Relaxed point defects in Dy2Pd2Cd (P4/mbm)

Each is one defect in a periodic cell, named by the atoms that it adds and removes. Nearby atoms may have rearranged, and its site needn't be the most stable one. Unless it was free, the lattice is the bulk crystal's, which may come from another functional.

One interstitial H atom (Cd4Dy8HPd8), relaxed in r2SCAN with the lattice free:
21
Lattice="0 0 -7.6305 -7.5641 0.0015 3.8153 -0.0014 7.5662 -3.8152" pbc="T T T"
Dy -1.26 2.46 -7.674
Dy -2.407 6.275 -7.673
H -4.645 6.646 -7.673
Pd -2.762 0.969 -5.809
Cd -3.754 3.758 -5.775
Pd -0.952 4.733 -5.754
Pd -4.734 6.558 -5.761
Cd -7.532 7.538 -5.781
Dy -5.023 1.313 -3.858
Dy -1.281 2.429 -3.858
Dy -6.229 5.074 -3.858
Dy -2.467 6.235 -3.858
Pd -0.952 4.733 -1.962
Pd -4.734 6.558 -1.955
Pd -2.762 0.969 -1.908
Pd -6.556 2.786 -1.942
Cd -3.754 3.758 -1.942
Cd -7.532 7.538 -1.936
Dy -5.068 1.254 -0.043
Dy -6.255 5.04 -0.043
Pd -6.556 2.786 1.856
